Relaxed point defects in AlIn14As12Sb3 (P1)

Each is one defect in a periodic cell, named by the atoms that it adds and removes. Nearby atoms may have rearranged, and its site needn't be the most stable one. Unless it was free, the lattice is the bulk crystal's, which may come from another functional.

One As vacancy (Al2As23In28Sb6, charge +3), relaxed in r2SCAN:
59
Lattice="-4.8729 -4.8708 9.2512 4.8761 4.8839 9.2589 -9.7377 9.7434 0.0052" pbc="T T T"
As -3.05 3.895 1.477
As -6.729 5.958 1.455
In -0.856 3.263 2.655
In -8.667 6.879 2.995
In -4.886 4.959 3.075
As -5.89 3 4.574
As -3.887 6.803 4.647
As -7.791 8.79 4.61
Sb 0.013 4.906 4.673
In -5.867 7.714 6.107
In 2.043 3.818 6.261
In -7.766 3.857 6.295
In -11.692 5.804 6.26
In -2.037 5.932 6.284
In -4.23 2.275 6.403
In -9.351 9.554 6.531
Sb -4.898 -0.051 7.711
As -6.75 5.823 7.719
As -0.978 7.85 7.735
Sb -4.872 9.766 7.722
As -8.906 1.971 7.762
As 0.883 2.007 7.84
As -2.822 3.91 7.823
As -10.724 7.756 7.763
In 1.031 6.849 9.1
Al -10.761 2.835 9.157
Al -1.051 2.804 9.177
In -14.553 4.893 9.183
In -8.691 6.814 9.217
In -6.966 1.066 9.3
In -4.838 4.901 9.305
In -2.803 -0.945 9.358
In -2.834 8.782 9.368
In -6.879 10.762 9.376
As -1.866 1.084 10.744
Sb -9.795 4.751 10.74
Sb -0.103 4.821 10.687
As -3.843 -2.958 10.774
As -5.858 2.956 10.783
As -3.874 6.832 10.816
As -7.835 8.758 10.799
As -5.747 12.738 10.786
In 1.827 3.443 12.099
In -3.85 2.061 12.211
In -5.897 7.702 12.244
In -9.757 9.726 12.321
In -7.731 3.86 12.408
In -11.693 5.917 12.437
In -2.044 5.866 12.443
Sb -4.835 9.739 13.835
As 0.981 1.851 13.944
As -3.003 3.915 13.894
As -6.801 5.84 13.862
As -10.682 7.834 13.913
In -1.059 2.848 15.278
In -4.912 4.906 15.444
In -8.675 6.911 15.362
As -1.882 0.959 16.929
As -7.697 8.718 17.041

One As vacancy (Al2As23In28Sb6, charge -3), relaxed in r2SCAN:
59
Lattice="-4.8729 -4.8708 9.2512 4.8761 4.8839 9.2589 -9.7377 9.7434 0.0052" pbc="T T T"
As -6.728 5.949 1.431
As -2.95 3.922 1.47
In -8.687 6.996 2.919
In -4.891 4.833 3.022
In -1.558 2.395 3.227
In -2.357 -0.614 3.382
Sb -0.092 4.704 4.496
Sb -9.661 4.935 4.616
As -5.627 2.872 4.692
As -3.931 6.73 4.658
As -8.031 8.863 4.71
In -3.132 2.043 5.89
In -0.671 0.056 6.019
In -5.995 7.727 6.025
In -7.62 3.812 6.208
In 1.923 3.853 6.279
In -1.97 5.837 6.27
In -11.749 5.88 6.284
Sb -4.76 0.15 7.55
As 0.755 1.892 7.695
As -8.853 1.986 7.748
As -6.761 5.823 7.733
As -0.965 7.831 7.707
Sb -4.934 9.737 7.688
As -10.763 7.79 7.821
As -2.795 3.891 7.886
Al -10.738 2.829 9.137
In -6.851 1.032 9.245
Al -0.945 2.887 9.218
In -8.744 6.841 9.207
In 1.004 6.848 9.195
In -14.542 4.876 9.266
In -4.796 4.901 9.29
In -2.854 8.777 9.321
In -7.017 10.786 9.284
In -2.955 -1.016 9.397
As -1.871 1.077 10.715
As -5.846 12.688 10.725
As -5.849 2.965 10.798
Sb -9.85 4.762 10.772
As -7.836 8.761 10.814
As -4.105 -2.902 10.931
Sb 0.162 4.718 10.864
As -3.825 6.832 10.854
In -3.856 1.981 12.257
In -5.853 7.774 12.278
In 0.007 0.104 12.361
In -7.773 3.807 12.424
In -11.862 5.901 12.436
In -1.882 5.872 12.427
As 1.104 2.054 13.833
As -2.945 3.899 13.888
As -6.802 5.84 13.856
As -10.733 7.871 13.892
In -0.933 2.873 15.327
In -8.729 6.914 15.345
In -4.865 4.898 15.432
As -1.883 0.977 16.942
As -7.697 8.709 17.025

One As vacancy (Al2As23In28Sb6, charge +1), loosely relaxed in r2SCAN:
59
Lattice="-4.8729 -4.8708 9.2512 4.8761 4.8839 9.2589 -9.7377 9.7434 0.0052" pbc="T T T"
As -6.743 5.97 1.426
As -2.917 3.872 1.541
In -4.886 4.902 2.998
In -8.678 6.905 2.979
In -1.401 2.528 3.33
As -5.788 2.948 4.587
Sb -9.65 4.841 4.596
Sb -0.07 4.776 4.563
As -3.895 6.759 4.649
As -7.816 8.814 4.629
In -3.551 2.035 5.763
In -5.866 7.732 6.099
In 1.989 3.904 6.234
In -11.693 5.846 6.234
In -7.666 3.8 6.296
In -1.979 5.876 6.285
In -9.467 9.573 6.519
Sb -4.787 0.104 7.553
As -2.831 3.799 7.71
As -6.755 5.834 7.714
As -0.983 7.861 7.708
Sb -4.904 9.812 7.727
As -8.865 1.949 7.789
As 0.875 2.027 7.817
As -10.8 7.765 7.841
Al -10.754 2.848 9.137
In 1.015 6.927 9.148
Al -1.058 2.819 9.154
In -4.81 4.836 9.219
In -14.538 4.922 9.244
In -8.709 6.828 9.217
In -6.858 1.027 9.293
In -2.851 8.781 9.336
In -3 -0.966 9.439
In -6.928 10.808 9.4
As -1.891 1.084 10.726
Sb -0.08 4.825 10.678
As -5.862 2.972 10.786
Sb -9.832 4.776 10.758
As -3.872 6.794 10.765
As -7.831 8.774 10.809
As -5.786 12.77 10.812
As -4.096 -2.917 10.959
In -3.882 2.011 12.23
In -5.869 7.708 12.227
In -0.003 0.08 12.308
In 1.989 3.909 12.325
In -7.763 3.845 12.427
In -2.022 5.879 12.422
In -11.784 5.977 12.41
As 1.039 1.982 13.894
As -2.981 3.889 13.888
As -6.806 5.854 13.858
As -10.695 7.902 13.893
In -1.002 2.872 15.333
In -8.7 6.949 15.348
In -4.888 4.91 15.423
As -1.89 0.988 16.96
As -7.696 8.755 17.029

One As vacancy (Al2As23In28Sb6, charge -1), relaxed in r2SCAN:
59
Lattice="-4.8729 -4.8708 9.2512 4.8761 4.8839 9.2589 -9.7377 9.7434 0.0052" pbc="T T T"
In -9.718 9.752 0.073
As -6.731 5.947 1.414
As -2.918 3.936 1.471
In -8.685 6.923 2.9
In -4.877 4.903 2.989
In -1.418 2.811 3.385
In -2.442 -0.959 3.595
As -5.773 2.969 4.592
Sb -9.703 4.913 4.613
As -3.889 6.755 4.645
As -7.887 8.784 4.616
In -3.403 2.227 5.684
In -0.421 -0.23 5.887
In -5.921 7.713 6.045
In -7.687 3.834 6.233
In 1.96 3.829 6.294
In -11.766 5.805 6.338
In -1.963 5.912 6.309
Sb -4.718 0.177 7.476
As 0.701 1.837 7.603
As -6.758 5.825 7.704
Sb -4.936 9.754 7.707
As -8.857 1.982 7.765
As -2.77 3.863 7.802
As -10.812 7.767 7.839
As -0.944 7.853 7.765
Al -10.742 2.834 9.147
In -6.813 1.06 9.221
Al -0.931 2.853 9.188
In -4.794 4.877 9.229
In 1.024 6.83 9.24
In -8.725 6.852 9.177
In -2.862 8.777 9.332
In -7.059 10.771 9.267
In -3.011 -0.98 9.414
As -1.867 1.083 10.707
Sb -9.84 4.789 10.744
As -5.844 2.988 10.776
As -3.832 6.798 10.806
As -7.831 8.746 10.804
As -5.883 12.677 10.784
Sb 0.208 4.697 10.92
As -4.15 -2.892 10.996
In -3.813 2.089 12.213
In -0.02 0.03 12.324
In -5.843 7.738 12.26
In -7.767 3.846 12.409
In -11.833 5.927 12.414
In -1.904 5.862 12.392
Sb -4.852 0.056 13.849
As 1.013 1.88 13.926
As -2.939 3.937 13.903
As -6.796 5.844 13.866
As -10.727 7.848 13.903
In -0.976 2.864 15.356
In -4.87 4.903 15.447
In -8.718 6.909 15.357
As -1.892 0.962 16.976
As -7.739 8.687 17.09

One As vacancy (Al2As23In28Sb6, charge -2, atomic moments summing to 0.5 μB), relaxed in r2SCAN:
59
Lattice="-4.8729 -4.8708 9.2512 4.8761 4.8839 9.2589 -9.7377 9.7434 0.0052" pbc="T T T"
As -6.731 5.947 1.42
As -2.937 3.928 1.465
In -8.68 6.963 2.916
In -4.885 4.87 3.004
In -1.501 2.57 3.305
In -2.395 -0.74 3.491
Sb -0.044 4.796 4.53
As -5.696 2.919 4.643
Sb -9.681 4.922 4.613
As -3.915 6.743 4.652
As -7.968 8.824 4.681
In -3.279 2.128 5.79
In -0.555 -0.062 5.967
In -5.959 7.724 6.043
In -7.652 3.824 6.221
In 1.939 3.845 6.284
In -11.759 5.848 6.306
In -1.965 5.871 6.278
Sb -4.736 0.154 7.52
As 0.735 1.873 7.66
As -6.759 5.822 7.721
As -0.958 7.841 7.727
Sb -4.937 9.752 7.702
As -8.853 1.982 7.754
As -2.777 3.878 7.842
As -10.787 7.773 7.835
Al -10.741 2.83 9.138
In -6.832 1.047 9.233
Al -0.937 2.871 9.206
In -8.734 6.843 9.198
In 1.01 6.843 9.208
In -14.567 4.873 9.289
In -4.795 4.886 9.258
In -2.859 8.776 9.321
In -7.034 10.786 9.288
In -2.977 -1.004 9.413
As -1.866 1.079 10.713
As -5.845 2.975 10.788
Sb -9.847 4.771 10.76
As -3.827 6.813 10.826
As -7.831 8.753 10.811
As -5.859 12.688 10.762
Sb 0.183 4.715 10.885
As -4.128 -2.91 10.963
In -3.833 2.031 12.237
In -0.001 0.069 12.347
In -5.846 7.753 12.268
In -7.769 3.823 12.417
In -11.85 5.904 12.435
In -1.894 5.868 12.407
As 1.071 1.986 13.865
As -2.94 3.916 13.894
As -6.8 5.841 13.859
As -10.731 7.86 13.896
In -0.949 2.865 15.336
In -8.726 6.912 15.349
In -4.868 4.9 15.434
As -1.887 0.971 16.956
As -7.716 8.7 17.051

One As vacancy (Al2As23In28Sb6, charge -4, atomic moments summing to 0.5 μB), relaxed in r2SCAN:
59
Lattice="-4.8729 -4.8708 9.2512 4.8761 4.8839 9.2589 -9.7377 9.7434 0.0052" pbc="T T T"
As -6.729 5.94 1.432
As -2.908 3.885 1.549
In -8.697 6.996 2.912
In -4.884 4.823 3.034
In -1.42 2.321 3.293
In -2.468 -0.582 3.483
Sb -0.057 4.718 4.499
Sb -9.701 4.941 4.611
As -5.684 2.897 4.703
As -3.892 6.719 4.659
As -7.981 8.835 4.696
In -3.208 1.951 5.813
In -0.604 0.179 5.897
In -5.957 7.716 6.01
In -7.666 3.828 6.214
In 1.926 3.852 6.301
In -1.948 5.801 6.28
In -11.773 5.908 6.289
Sb -4.795 0.151 7.587
As 0.775 1.907 7.729
As -6.757 5.827 7.726
As -0.955 7.819 7.712
As -10.715 7.862 7.724
Sb -4.942 9.74 7.7
As -8.863 1.981 7.761
As -2.82 3.837 7.843
Al -10.75 2.825 9.137
Al -0.961 2.896 9.211
In -8.756 6.862 9.169
In 1.019 6.863 9.226
In -2.897 -1.012 9.339
In -6.885 0.993 9.289
In -14.549 4.879 9.284
In -4.782 4.887 9.269
In -2.852 8.772 9.313
In -7.001 10.829 9.323
As -1.867 1.08 10.709
Sb -9.823 4.762 10.75
As -5.841 2.959 10.789
As -3.847 6.833 10.843
As -7.851 8.766 10.805
As -5.884 12.738 10.789
As -4.028 -2.878 10.88
Sb 0.127 4.726 10.853
In -3.844 1.993 12.26
In -5.874 7.775 12.268
In -0.021 0.068 12.372
In -7.755 3.8 12.415
In -11.845 5.872 12.413
In -1.898 5.899 12.42
As 1.051 2.012 13.836
As -2.94 3.918 13.887
As -6.806 5.838 13.857
As -10.748 7.835 13.899
In -0.941 2.88 15.347
In -4.868 4.896 15.433
In -8.733 6.909 15.351
As -1.885 0.983 16.956
As -7.705 8.714 17.028

One Sb vacancy (Al2As24In28Sb5, charge +3), relaxed in r2SCAN:
59
Lattice="-4.8729 -4.8708 9.2512 4.8761 4.8839 9.2589 -9.7377 9.7434 0.0052" pbc="T T T"
As -6.693 5.928 1.421
As -2.982 3.875 1.535
In -8.535 7.272 2.679
In -1.01 2.881 2.974
In -4.843 4.928 3.077
As -1.961 1.019 4.591
As -5.854 2.985 4.6
As -3.848 6.77 4.663
As -7.853 8.784 4.675
In -5.855 7.71 6.038
In -0.071 0.082 6.15
In -3.839 2.073 6.116
In 1.98 3.843 6.286
In -1.963 5.866 6.295
In -7.412 3.678 6.566
In -12.07 6.019 6.563
Sb -4.902 0.019 7.694
As -6.734 5.883 7.747
As -0.952 7.833 7.731
As -10.685 7.87 7.722
Sb -4.904 9.762 7.684
As -8.904 1.923 7.773
As 0.84 1.967 7.779
As -2.821 3.857 7.795
Al -1.018 2.825 9.169
Al -10.729 2.863 9.156
In -8.755 6.832 9.191
In 1.027 6.86 9.175
In -14.602 4.873 9.261
In -4.769 4.864 9.277
In -2.844 8.795 9.285
In -6.942 10.763 9.284
In -2.866 -0.956 9.355
In -6.926 1.008 9.361
As -1.853 1.073 10.71
Sb -0.045 4.773 10.721
As -3.89 -2.939 10.787
As -5.83 2.964 10.784
Sb -9.783 4.762 10.756
As -3.801 6.844 10.816
As -7.87 8.79 10.782
As -5.908 12.693 10.795
In -6.037 7.398 11.975
In -3.822 2.026 12.202
In -0.063 -0.014 12.338
In -7.715 3.82 12.409
In 1.987 3.905 12.438
In -11.753 5.894 12.411
In -1.968 5.84 12.456
Sb -4.846 0.02 13.853
As 1.002 1.889 13.858
As -2.935 3.876 13.879
As -6.782 5.835 13.899
As -10.744 7.829 13.904
In -1.004 2.835 15.343
In -8.734 6.917 15.315
In -4.838 4.838 15.416
As -1.897 0.951 16.962
As -7.724 8.673 17.051

One Sb vacancy (Al2As24In28Sb5, charge -3), relaxed in r2SCAN:
59
Lattice="-4.8729 -4.8708 9.2512 4.8761 4.8839 9.2589 -9.7377 9.7434 0.0052" pbc="T T T"
As -3.019 3.877 1.564
As -6.945 5.961 1.592
In -1.049 2.813 2.996
In -4.993 4.908 3.066
In -9.242 6.41 3.266
As -2.01 0.949 4.619
As -3.909 6.808 4.633
As -7.984 8.619 4.564
As -6.096 3.091 4.693
In -3.989 2.09 6.041
In -8.515 3.922 6.034
In -10.986 5.794 6.075
In -5.985 7.706 6.072
In -0.031 0.006 6.192
In 2.041 3.84 6.251
In -2.028 5.855 6.253
As -6.91 5.717 7.575
Sb -4.908 0.015 7.724
As -0.956 7.805 7.696
Sb -4.898 9.764 7.677
As 0.851 1.988 7.765
As -2.882 3.829 7.759
As -10.64 7.853 7.824
As -8.964 1.914 7.858
Al -1.037 2.844 9.138
In 1.051 6.853 9.149
Al -10.859 2.751 9.225
In -14.452 4.838 9.177
In -4.921 4.897 9.169
In -8.592 6.931 9.253
In -2.814 8.78 9.337
In -2.822 -0.96 9.363
In -6.971 1.036 9.356
In -6.952 10.78 9.358
As -1.811 1.095 10.743
Sb -9.782 4.764 10.712
Sb -0.045 4.775 10.717
As -3.91 6.817 10.736
As -5.808 12.728 10.745
As -3.888 -2.944 10.799
As -5.842 2.978 10.799
As -7.608 8.752 10.954
In -3.793 2.107 12.229
In -9.635 9.761 12.333
In 2.013 3.792 12.37
In -7.71 3.948 12.449
In -11.772 5.774 12.438
In -2.007 5.972 12.366
In -5.311 8.25 12.566
Sb -4.842 0.019 13.832
As -6.649 6.01 13.786
As -2.872 3.953 13.904
As -10.685 7.795 13.868
As 1.247 1.793 13.966
In -0.861 2.805 15.279
In -8.611 6.916 15.333
In -4.883 4.896 15.433
As -1.834 0.961 16.938
As -7.567 8.79 16.928

One Sb vacancy (Al2As24In28Sb5, charge +1), relaxed in r2SCAN:
59
Lattice="-4.8729 -4.8708 9.2512 4.8761 4.8839 9.2589 -9.7377 9.7434 0.0052" pbc="T T T"
As -2.996 3.905 1.54
As -6.731 5.904 1.483
In -8.574 7.232 2.768
In -1.04 2.859 2.988
In -4.903 4.849 3.129
As -2.053 1.04 4.626
As -6.129 3.095 4.697
As -3.889 6.769 4.66
As -7.864 8.833 4.697
In -4.026 2.135 6.106
In -8.325 4.12 6.149
In -5.901 7.69 6.088
In -0.13 0.069 6.202
In -11.178 5.589 6.179
In 2.004 3.83 6.278
In -1.988 5.87 6.282
Sb -4.901 0.021 7.735
As -6.833 5.802 7.663
As -10.682 7.781 7.688
As -0.951 7.815 7.745
Sb -4.906 9.763 7.693
As -8.915 1.99 7.755
As 0.834 1.983 7.8
As -2.861 3.86 7.785
Al -10.77 2.787 9.164
Al -1.044 2.842 9.18
In -4.881 4.839 9.212
In -14.496 4.901 9.201
In 1.041 6.848 9.199
In -8.691 6.906 9.177
In -2.821 -1.001 9.32
In -6.97 1.063 9.326
In -2.856 8.779 9.311
In -6.926 10.791 9.319
As -1.826 1.052 10.715
Sb -9.772 4.77 10.704
As -3.884 -2.929 10.806
As -5.827 2.953 10.809
Sb -0.042 4.769 10.764
As -3.838 6.794 10.785
As -7.833 8.816 10.832
As -5.871 12.752 10.78
In -5.993 7.45 12.061
In -3.788 2.04 12.221
In 0.011 0.074 12.397
In -7.743 3.825 12.4
In -11.711 5.894 12.4
In 1.989 3.836 12.483
In -1.979 5.895 12.477
Sb -4.845 0.016 13.853
As -2.843 3.855 13.919
As -6.758 5.803 13.92
As -10.698 7.838 13.902
As 1.267 1.777 13.995
In -0.836 2.778 15.358
In -8.686 6.932 15.362
In -4.784 4.842 15.468
As -1.872 0.944 16.966
As -7.635 8.719 17.008

One Sb vacancy (Al2As24In28Sb5, charge -1), relaxed in r2SCAN:
59
Lattice="-4.8729 -4.8708 9.2512 4.8761 4.8839 9.2589 -9.7377 9.7434 0.0052" pbc="T T T"
In -9.692 9.678 0.055
As -2.763 4.023 1.309
As -6.685 5.951 1.436
In -4.724 4.907 2.947
In -8.659 6.928 2.943
In -1.178 2.81 3.077
As -5.777 2.993 4.583
As -3.885 6.776 4.642
As -7.876 8.822 4.632
As -2.212 0.992 4.828
In -5.921 7.721 6.068
In -0.115 0.044 6.167
In -7.728 3.852 6.188
In -11.726 5.853 6.216
In 2.011 3.859 6.275
In -1.989 5.847 6.268
In -4.302 1.921 6.562
As -6.78 5.825 7.708
As -10.8 7.837 7.706
As -0.945 7.814 7.724
Sb -4.895 9.766 7.709
As -8.789 1.957 7.75
As 0.841 1.974 7.78
As -2.869 3.848 7.802
In -3.37 -1.148 8.905
In -6.433 1.206 8.899
Al -10.689 2.822 9.128
In -8.778 6.874 9.145
Al -1.063 2.809 9.161
In 1.066 6.869 9.194
In -4.797 4.928 9.291
In -2.812 8.782 9.333
In -6.957 10.772 9.344
As -2.054 0.938 10.501
Sb -9.782 4.771 10.724
Sb -0.045 4.757 10.732
As -5.736 2.984 10.832
As -3.85 6.849 10.837
As -7.879 8.756 10.791
As -5.861 12.68 10.839
As -3.999 -2.952 10.854
In -0.159 0.02 12.224
In -5.906 7.724 12.234
In -3.675 2.103 12.289
In -7.714 3.828 12.391
In -11.755 5.912 12.393
In 1.99 3.862 12.48
In -1.977 5.871 12.474
Sb -4.839 0.017 13.834
Sb -4.837 9.775 13.809
As 0.943 1.871 13.884
As -6.744 5.814 13.867
As -10.696 7.835 13.895
As -2.69 3.896 14.108
In -4.788 4.869 15.432
In -8.656 6.921 15.352
In -0.575 2.986 15.796
As -1.843 0.949 16.999
As -7.669 8.726 17.047

One Sb vacancy (Al2As24In28Sb5, charge -2, atomic moments summing to 0.6 μB), relaxed in r2SCAN:
59
Lattice="-4.8729 -4.8708 9.2512 4.8761 4.8839 9.2589 -9.7377 9.7434 0.0052" pbc="T T T"
As -6.869 5.932 1.539
As -3.021 3.878 1.563
In -1.057 2.816 2.999
In -4.969 4.911 3.088
In -9.117 6.371 3.098
As -2.047 0.971 4.626
As -3.896 6.843 4.628
As -8.012 8.564 4.558
As -6.128 3.112 4.701
In -4.021 2.116 6.076
In -5.974 7.724 6.06
In -0.061 -0.006 6.163
In 2.035 3.827 6.243
In -8.426 4.042 6.17
In -11.082 5.659 6.223
In -2.025 5.869 6.243
As -6.848 5.776 7.635
Sb -4.905 0.014 7.739
As 0.827 1.977 7.739
As -0.938 7.818 7.668
Sb -4.902 9.768 7.678
As -8.939 1.934 7.833
As -2.881 3.857 7.77
As -10.651 7.827 7.791
Al -1.042 2.841 9.136
In 1.045 6.854 9.145
Al -10.824 2.758 9.215
In -14.487 4.84 9.213
In -4.891 4.9 9.22
In -8.62 6.923 9.244
In -2.798 8.768 9.301
In -6.974 10.802 9.325
In -2.822 -0.986 9.36
In -6.973 1.04 9.365
As -1.81 1.076 10.73
Sb -9.776 4.765 10.716
Sb -0.043 4.774 10.723
As -3.895 -2.952 10.811
As -5.828 2.977 10.809
As -3.89 6.849 10.761
As -5.835 12.716 10.761
As -7.679 8.782 10.897
In -3.782 2.083 12.225
In 2.002 3.788 12.402
In -7.679 3.983 12.44
In -11.791 5.739 12.435
In -2.004 5.964 12.387
In -5.418 8.336 12.425
In -9.661 9.757 12.351
Sb -4.845 0.015 13.831
As -6.61 6.078 13.769
As -2.844 3.925 13.9
As -10.699 7.767 13.864
As 1.273 1.761 13.985
In -0.841 2.789 15.308
In -8.615 6.897 15.314
In -4.854 4.912 15.406
As -1.842 0.944 16.941
As -7.625 8.727 16.987

One Sb vacancy (Al2As24In28Sb5, charge -4, atomic moments summing to 0.5 μB), relaxed in r2SCAN:
59
Lattice="-4.8729 -4.8708 9.2512 4.8761 4.8839 9.2589 -9.7377 9.7434 0.0052" pbc="T T T"
As -2.992 3.875 1.547
As -6.882 5.96 1.556
In -1.029 2.808 2.99
In -4.97 4.879 3.05
In -9.11 6.345 3.345
As -1.971 0.936 4.614
As -3.916 6.779 4.638
As -7.942 8.651 4.569
As -6.035 3.068 4.686
In -8.444 4.03 5.929
In -3.945 2.074 6.03
In -11.061 5.686 5.974
In -5.978 7.703 6.089
In -9.747 9.723 6.206
In 2.042 3.841 6.257
In -2.027 5.854 6.257
As -6.889 5.727 7.601
Sb -4.908 0.019 7.719
As -0.963 7.811 7.703
Sb -4.899 9.767 7.686
As -8.928 1.986 7.793
As 0.859 1.98 7.774
As -2.879 3.829 7.767
As -10.677 7.791 7.756
Al -1.031 2.849 9.136
In 1.045 6.851 9.149
Al -10.824 2.747 9.197
In -14.477 4.797 9.221
In -4.898 4.938 9.198
In -8.631 6.933 9.226
In -2.807 -0.975 9.331
In -6.984 1.054 9.327
In -2.826 8.775 9.356
In -6.942 10.783 9.38
As -1.833 1.097 10.726
Sb -9.784 4.763 10.709
Sb -0.046 4.774 10.725
As -3.876 -2.947 10.79
As -5.854 2.988 10.789
As -3.955 6.862 10.799
As -5.765 12.677 10.818
As -7.655 8.748 10.929
In -3.809 2.115 12.217
In -9.654 9.789 12.318
In 2.023 3.779 12.376
In -11.758 5.8 12.449
In -2.023 5.979 12.368
In -7.73 3.919 12.457
In -5.427 8.302 12.658
Sb -4.839 0.022 13.832
As -6.695 5.979 13.788
As -2.917 3.966 13.903
As -10.677 7.823 13.872
As 1.183 1.816 13.969
In -0.91 2.822 15.274
In -4.912 4.928 15.445
In -8.618 6.923 15.351
As -1.834 0.959 16.952
As -7.592 8.78 16.967

One Al vacancy (AlAs24In28Sb6, charge -3), loosely relaxed in r2SCAN:
59
Lattice="-4.8729 -4.8708 9.2512 4.8761 4.8839 9.2589 -9.7377 9.7434 0.0052" pbc="T T T"
As -6.736 5.945 1.448
As -2.974 3.858 1.53
In -8.72 6.937 2.947
In -1.013 2.859 3.036
In -4.878 4.883 3.071
As -1.951 0.969 4.634
As -5.828 2.947 4.635
Sb -9.734 4.893 4.603
As -3.877 6.785 4.637
As -7.851 8.792 4.64
In -5.89 7.727 6.064
In -3.78 2.178 6.176
In 0.029 0.142 6.25
In 1.981 3.738 6.34
In -7.729 3.848 6.257
In -2.05 5.816 6.324
In -11.752 5.914 6.285
Sb -4.865 0.034 7.702
As -6.766 5.841 7.716
As -0.94 7.809 7.732
As -10.73 7.88 7.733
Sb -4.898 9.767 7.726
As -8.879 1.965 7.782
As 0.693 2.08 7.932
As -2.683 3.836 7.921
Al -10.757 2.836 9.154
In -4.755 4.852 9.175
In -8.737 6.904 9.163
In -6.914 1.021 9.341
In -14.585 4.868 9.258
In 0.968 6.725 9.28
In -2.828 8.745 9.332
In -7.014 10.828 9.265
In -2.804 -0.862 9.446
Sb -0.201 4.464 10.506
As -1.735 1.252 10.616
Sb -9.774 4.781 10.72
As -3.885 -2.919 10.795
As -5.801 2.962 10.792
As -3.856 6.794 10.814
As -7.85 8.791 10.803
As -5.878 12.722 10.804
In -3.73 1.984 12.184
In -5.878 7.736 12.215
In -0.109 0.052 12.296
In 1.879 3.949 12.348
In -1.855 5.832 12.338
In -7.704 3.84 12.389
In -11.742 5.888 12.422
Sb -4.837 0.041 13.889
As 0.983 1.918 13.887
As -2.946 3.931 13.872
As -6.78 5.847 13.86
As -10.707 7.839 13.905
In -1.016 2.857 15.347
In -8.696 6.913 15.348
In -4.862 4.874 15.441
As -1.907 0.953 16.964
As -7.703 8.734 17.041

One In vacancy (Al2As24In27Sb6, charge -3), loosely relaxed in r2SCAN:
59
Lattice="-4.8729 -4.8708 9.2512 4.8761 4.8839 9.2589 -9.7377 9.7434 0.0052" pbc="T T T"
As -2.976 3.91 1.519
As -6.74 5.95 1.496
In -1.029 2.855 2.971
In -4.922 4.79 3.118
In -8.749 6.762 3.096
As -1.962 0.984 4.61
As -3.911 6.769 4.643
As -7.837 8.774 4.643
As -6.093 3.143 4.804
Sb -9.27 4.676 4.936
In -3.959 2.127 5.992
In -0.034 0.005 6.179
In -11.55 5.776 6.187
In -5.946 7.615 6.161
In 2 3.852 6.27
In -2.029 5.872 6.282
As -6.919 5.563 7.483
As -8.861 2.185 7.641
Sb -4.922 0.07 7.701
As -10.691 7.805 7.741
As -0.971 7.841 7.721
Sb -4.905 9.744 7.702
As 0.844 1.975 7.79
As -2.888 3.845 7.783
Al -10.723 2.756 9.138
Al -1.049 2.863 9.148
In -8.595 6.815 9.105
In -4.953 4.961 9.165
In 1.014 6.869 9.18
In -2.855 -0.962 9.3
In -7.069 1.107 9.254
In -14.529 4.831 9.254
In -2.84 8.781 9.377
In -6.935 10.77 9.358
As -1.87 1.091 10.709
Sb -9.782 4.768 10.703
Sb -0.07 4.787 10.746
As -3.877 -2.931 10.79
As -5.86 2.982 10.761
As -3.903 6.814 10.807
As -7.798 8.737 10.821
As -5.807 12.681 10.831
In -3.838 2.119 12.214
In 0.005 0.033 12.305
In 2.007 3.844 12.404
In -7.741 3.85 12.42
In -11.724 5.855 12.414
In -5.778 7.892 12.375
In -1.964 6.027 12.484
Sb -4.856 0.042 13.842
As -6.767 5.863 13.848
As 1.046 1.874 13.923
As -2.948 3.965 13.903
As -10.704 7.84 13.89
In -0.986 2.869 15.328
In -8.675 6.907 15.352
In -4.862 4.995 15.525
As -1.871 0.959 16.974
As -7.677 8.72 17.039

One interstitial As atom (Al2As25In28Sb6, charge +1), loosely relaxed in r2SCAN:
61
Lattice="-4.8729 -4.8708 9.2512 4.8761 4.8839 9.2589 -9.7377 9.7434 0.0052" pbc="T T T"
As -6.763 6.008 1.479
As -3.141 3.678 1.628
In -0.911 2.915 2.892
In -8.74 6.913 3.005
In -4.999 4.875 3.139
As -1.809 1.014 4.498
As -3.869 6.753 4.602
As -7.802 8.792 4.619
As -5.829 2.947 4.734
Sb -9.657 4.875 4.707
In -3.667 2.077 5.999
In -5.858 7.723 6.044
In 0.029 0.054 6.153
In 2.016 3.847 6.229
In -1.981 5.866 6.242
In -11.716 5.884 6.311
In -7.67 3.797 6.458
As -9.36 1.978 7.513
Sb -4.587 0.042 7.724
As -10.606 7.84 7.706
As -1.014 7.835 7.7
Sb -4.901 9.786 7.678
As 0.89 1.993 7.758
As -2.785 3.871 7.774
As -6.657 5.875 7.762
As -5.857 2.168 8.655
Al -0.978 2.845 9.128
Al -10.978 2.887 9.108
In 0.902 6.743 9.135
In -7.871 0.721 9.209
In 4.844 4.88 9.24
In -8.626 6.915 9.185
In -4.617 5.113 9.29
In -2.825 8.889 9.311
In -6.924 10.8 9.328
In -2.634 -1.021 9.429
Sb -9.799 4.767 10.588
As -3.824 -2.965 10.737
As -1.729 1.087 10.714
Sb -0.077 4.722 10.775
As -7.788 8.812 10.829
As -5.85 12.713 10.806
As -5.517 3.156 10.866
As -3.775 7.002 10.87
In -7.781 3.74 12.226
In -3.6 2.052 12.282
In -5.846 7.787 12.285
In 0.075 0.09 12.388
In 2.024 3.87 12.428
In -11.692 5.86 12.386
In -1.962 5.941 12.455
As -6.917 5.795 13.659
Sb -4.821 0.061 13.809
As -10.713 7.864 13.832
As -2.936 3.99 13.937
As 0.991 2.001 14.004
In -5.09 4.798 15.237
In -8.726 6.901 15.268
In -1.052 2.931 15.445
As -1.949 0.975 16.963
As -7.857 8.759 16.972
